Relaxed structures: La2Y2Ge2O

Films of La2Y2Ge2O with (100) faces were cut to different thicknesses. Each has the bulk's composition, and bare surfaces. Indices refer to the conventional cell of the ordered crystal (I4/mmm). The in-plane lattice was held at the bulk's, and all atoms relaxed.

La2Y2Ge2O (I4/mmm), relaxed in r2SCAN+D3(BJ)-ATM:
{"group": "I4/mmm", "cell": {"a": 4.558, "c": 16.287}, "sites": [["Ge", "4e", 0, 0, 0.371], ["La", "4e", 0, 0, 0.1764], ["O", "2a", 0, 0, 0], ["Y", "4c", 0, 0.5, 0]]}

The (100) surface of La2Y2Ge2O (I4/mmm), 4.5 Å film, relaxed in r2SCAN:
14
Lattice="16.3535 0 0 0 4.5719 0 0 0 15.2625" pbc="T T F"
Y 8.177 0 5.85
O 8.177 2.286 6.213
La 5.097 2.286 6.375
La 11.257 2.286 6.375
Y 0 0 6.878
Ge 2.054 2.286 7.211
Ge 14.299 2.286 7.211
Ge 6.122 0 8.052
Ge 10.231 0 8.052
Y 8.177 2.286 8.385
La 3.08 0 8.888
La 13.274 0 8.888
O 0 0 9.049
Y 0 2.286 9.412

The (100) surface of La2Y2Ge2O (I4/mmm), 4.5 Å film, relaxed in PBEsol:
14
Lattice="16.1157 0 0 0 4.526 0 0 0 15.2625" pbc="T T F"
Y 8.058 0 5.937
O 8.058 2.263 6.261
La 5.047 2.263 6.441
La 11.068 2.263 6.441
Y 0 0 6.815
Ge 2.012 2.263 7.152
Ge 14.104 2.263 7.152
Ge 6.046 0 8.111
Ge 10.07 0 8.111
Y 8.058 2.263 8.448
La 3.011 0 8.821
La 13.105 0 8.821
O 0 0 9.001
Y 0 2.263 9.326

The (100) surface of La2Y2Ge2O (I4/mmm), 4.5 Å film, relaxed in r2SCAN+D3(BJ)-ATM:
14
Lattice="16.2869 0 0 0 4.5577 0 0 0 15.2625" pbc="T T F"
Y 8.143 0 5.841
O 8.143 2.279 6.21
La 5.078 2.279 6.365
La 11.209 2.279 6.365
Y 0 0 6.875
Ge 2.048 2.279 7.207
Ge 14.239 2.279 7.207
Ge 6.096 0 8.055
Ge 10.191 0 8.055
Y 8.143 2.279 8.387
La 3.065 0 8.897
La 13.221 0 8.897
O 0 0 9.052
Y 0 2.279 9.422

The (100) surface of La2Y2Ge2O (I4/mmm), 6.8 Å film, relaxed in r2SCAN:
21
Lattice="16.3535 0 0 0 4.5719 0 0 0 17.525" pbc="T T F"
Y 0 0 6.332
Y 8.177 0 6.255
O 8.177 2.286 6.509
Ge 2.09 2.286 6.644
La 5.173 2.286 6.62
La 11.18 2.286 6.62
Ge 14.263 2.286 6.644
O 0 0 8.763
La 2.795 0 8.763
Ge 6.098 0 8.763
Ge 10.256 0 8.763
La 13.559 0 8.763
Y 0 2.286 8.763
Y 8.177 2.286 8.763
Ge 2.09 2.286 10.881
La 5.173 2.286 10.905
La 11.18 2.286 10.905
Ge 14.263 2.286 10.881
O 8.177 2.286 11.016
Y 0 0 11.193
Y 8.177 0 11.27

The (100) surface of La2Y2Ge2O (I4/mmm), 6.8 Å film, relaxed in PBEsol:
21
Lattice="16.1157 0 0 0 4.526 0 0 0 17.525" pbc="T T F"
Y 8.058 0 6.297
Y 0 0 6.384
O 8.058 2.263 6.513
Ge 2.051 2.263 6.671
La 5.107 2.263 6.735
La 11.008 2.263 6.735
Ge 14.065 2.263 6.671
O 0 0 8.763
La 2.793 0 8.763
Ge 6.049 0 8.763
Ge 10.067 0 8.763
La 13.323 0 8.763
Y 0 2.263 8.763
Y 8.058 2.263 8.763
La 5.107 2.263 10.79
La 11.008 2.263 10.79
Ge 2.051 2.263 10.854
Ge 14.065 2.263 10.854
O 8.058 2.263 11.012
Y 0 0 11.141
Y 8.058 0 11.229

The (100) surface of La2Y2Ge2O (I4/mmm), 6.8 Å film, relaxed in r2SCAN+D3(BJ)-ATM:
21
Lattice="16.2869 0 0 0 4.5577 0 0 0 17.525" pbc="T T F"
Y 0 0 6.33
Y 8.143 0 6.253
O 8.143 2.279 6.508
Ge 2.083 2.279 6.644
La 5.155 2.279 6.618
La 11.132 2.279 6.618
Ge 14.204 2.279 6.644
O 0 0 8.763
La 2.788 0 8.763
Ge 6.072 0 8.763
Ge 10.215 0 8.763
La 13.499 0 8.763
Y 0 2.279 8.763
Y 8.143 2.279 8.763
Ge 2.083 2.279 10.881
La 5.155 2.279 10.907
La 11.132 2.279 10.907
Ge 14.204 2.279 10.881
O 8.143 2.279 11.017
Y 0 0 11.195
Y 8.143 0 11.272

The (100) surface of La2Y2Ge2O (I4/mmm), 9.1 Å film, relaxed in r2SCAN:
28
Lattice="16.3535 0 0 0 4.5719 0 0 0 19.7875" pbc="T T F"
Y 8.177 0 5.882
O 8.177 2.286 6.181
La 5.077 2.286 6.489
La 11.276 2.286 6.489
Y 0 0 6.624
Ge 2.058 2.286 6.972
Ge 14.296 2.286 6.972
Ge 6.091 0 8.384
Ge 10.262 0 8.384
Y 8.177 2.286 8.39
La 2.853 0 9.016
La 13.501 0 9.016
Y 0 2.286 9.008
O 0 0 9.05
O 8.177 2.286 10.737
Y 8.177 0 10.78
La 5.324 2.286 10.771
La 11.03 2.286 10.771
Y 0 0 11.397
Ge 2.085 2.286 11.403
Ge 14.268 2.286 11.403
Ge 6.119 0 12.815
Ge 10.234 0 12.815
Y 8.177 2.286 13.164
La 3.1 0 13.299
La 13.254 0 13.299
O 0 0 13.606
Y 0 2.286 13.906

The (100) surface of La2Y2Ge2O (I4/mmm), 9.1 Å film, relaxed in PBEsol:
28
Lattice="16.1157 0 0 0 4.526 0 0 0 19.7875" pbc="T T F"
Y 8.058 0 6.061
O 8.058 2.263 6.233
Y 0 0 6.64
La 5.035 2.263 6.572
La 11.08 2.263 6.572
Ge 2.048 2.263 6.968
Ge 14.068 2.263 6.968
Ge 6.005 0 8.435
Ge 10.111 0 8.435
Y 8.058 2.263 8.481
O 0 0 8.998
La 2.803 0 9.011
La 13.313 0 9.011
Y 0 2.263 8.987
Y 8.058 0 10.8
La 5.255 2.263 10.776
O 8.058 2.263 10.79
La 10.86 2.263 10.776
Y 0 0 11.307
Ge 2.053 2.263 11.353
Ge 14.063 2.263 11.353
Ge 6.01 0 12.82
Ge 10.106 0 12.82
Y 8.058 2.263 13.148
La 3.022 0 13.215
La 13.093 0 13.215
O 0 0 13.555
Y 0 2.263 13.726

The (100) surface of La2Y2Ge2O (I4/mmm), 9.1 Å film, relaxed in r2SCAN+D3(BJ)-ATM:
28
Lattice="16.2869 0 0 0 4.5577 0 0 0 19.7875" pbc="T T F"
Y 8.143 0 5.883
O 8.143 2.279 6.184
La 5.057 2.279 6.487
La 11.23 2.279 6.487
Y 0 0 6.627
Ge 2.051 2.279 6.978
Ge 14.236 2.279 6.978
Ge 6.065 0 8.388
Ge 10.222 0 8.388
Y 8.143 2.279 8.393
La 2.848 0 9.023
La 13.439 0 9.023
Y 0 2.279 9.012
O 0 0 9.053
O 8.143 2.279 10.734
Y 8.143 0 10.775
La 5.296 2.279 10.765
La 10.991 2.279 10.765
Y 0 0 11.395
Ge 2.078 2.279 11.4
Ge 14.209 2.279 11.4
Ge 6.092 0 12.809
Ge 10.195 0 12.809
Y 8.143 2.279 13.16
La 3.086 0 13.3
La 13.201 0 13.3
O 0 0 13.604
Y 0 2.279 13.905

The (100) surface of La2Y2Ge2O (I4/mmm), 11.3 Å film, relaxed in r2SCAN:
35
Lattice="16.3535 0 0 0 4.5719 0 0 0 22.05" pbc="T T F"
Y 8.177 0 6.226
Y 0 0 6.308
O 8.177 2.286 6.425
La 5.19 2.286 6.584
La 11.163 2.286 6.584
Ge 2.113 2.286 6.682
Ge 14.241 2.286 6.682
O 0 0 8.707
Ge 6.087 0 8.674
Ge 10.267 0 8.674
Y 0 2.286 8.662
Y 8.177 2.286 8.69
La 2.855 0 8.789
La 13.498 0 8.789
Y 0 0 11.025
Y 8.177 0 11.025
Ge 2.101 2.286 11.025
La 5.376 2.286 11.025
O 8.177 2.286 11.025
La 10.978 2.286 11.025
Ge 14.253 2.286 11.025
O 0 0 13.343
La 2.855 0 13.261
La 13.498 0 13.261
Ge 6.087 0 13.376
Ge 10.267 0 13.376
Y 0 2.286 13.388
Y 8.177 2.286 13.36
Ge 2.113 2.286 15.368
Ge 14.241 2.286 15.368
La 5.19 2.286 15.466
La 11.163 2.286 15.466
O 8.177 2.286 15.625
Y 0 0 15.742
Y 8.177 0 15.824

The (100) surface of La2Y2Ge2O (I4/mmm), 11.3 Å film, relaxed in PBEsol:
35
Lattice="16.1157 0 0 0 4.526 0 0 0 22.05" pbc="T T F"
Y 8.058 0 6.331
Y 0 0 6.391
O 8.058 2.263 6.436
Ge 2.093 2.263 6.728
La 5.13 2.263 6.694
La 10.986 2.263 6.694
Ge 14.023 2.263 6.728
O 0 0 8.708
Ge 6.004 0 8.703
Ge 10.112 0 8.703
Y 0 2.263 8.731
Y 8.058 2.263 8.728
La 2.816 0 8.82
La 13.3 0 8.82
Y 0 0 11.025
Y 8.058 0 11.025
Ge 2.093 2.263 11.025
La 5.315 2.263 11.025
O 8.058 2.263 11.025
La 10.801 2.263 11.025
Ge 14.023 2.263 11.025
La 2.816 0 13.23
La 13.3 0 13.23
O 0 0 13.342
Ge 6.004 0 13.347
Ge 10.112 0 13.347
Y 0 2.263 13.319
Y 8.058 2.263 13.322
Ge 2.093 2.263 15.323
Ge 14.023 2.263 15.323
La 5.13 2.263 15.356
La 10.986 2.263 15.356
O 8.058 2.263 15.615
Y 0 0 15.659
Y 8.058 0 15.719

The (100) surface of La2Y2Ge2O (I4/mmm), 11.3 Å film, relaxed in r2SCAN+D3(BJ)-ATM:
35
Lattice="16.2869 0 0 0 4.5577 0 0 0 22.05" pbc="T T F"
Y 8.143 0 6.234
Y 0 0 6.314
O 8.143 2.279 6.43
La 5.17 2.279 6.59
La 11.117 2.279 6.59
Ge 2.105 2.279 6.69
Ge 14.182 2.279 6.69
O 0 0 8.712
Ge 6.061 0 8.682
Ge 10.226 0 8.682
Y 0 2.279 8.67
Y 8.143 2.279 8.697
La 2.848 0 8.8
La 13.439 0 8.8
Y 0 0 11.025
Y 8.143 0 11.025
Ge 2.097 2.279 11.025
La 5.35 2.279 11.025
O 8.143 2.279 11.025
La 10.937 2.279 11.025
Ge 14.19 2.279 11.025
O 0 0 13.338
La 2.848 0 13.25
La 13.439 0 13.25
Ge 6.061 0 13.368
Ge 10.226 0 13.368
Y 0 2.279 13.38
Y 8.143 2.279 13.353
Ge 2.105 2.279 15.36
Ge 14.182 2.279 15.36
La 5.17 2.279 15.46
La 11.117 2.279 15.46
O 8.143 2.279 15.62
Y 0 0 15.737
Y 8.143 0 15.816
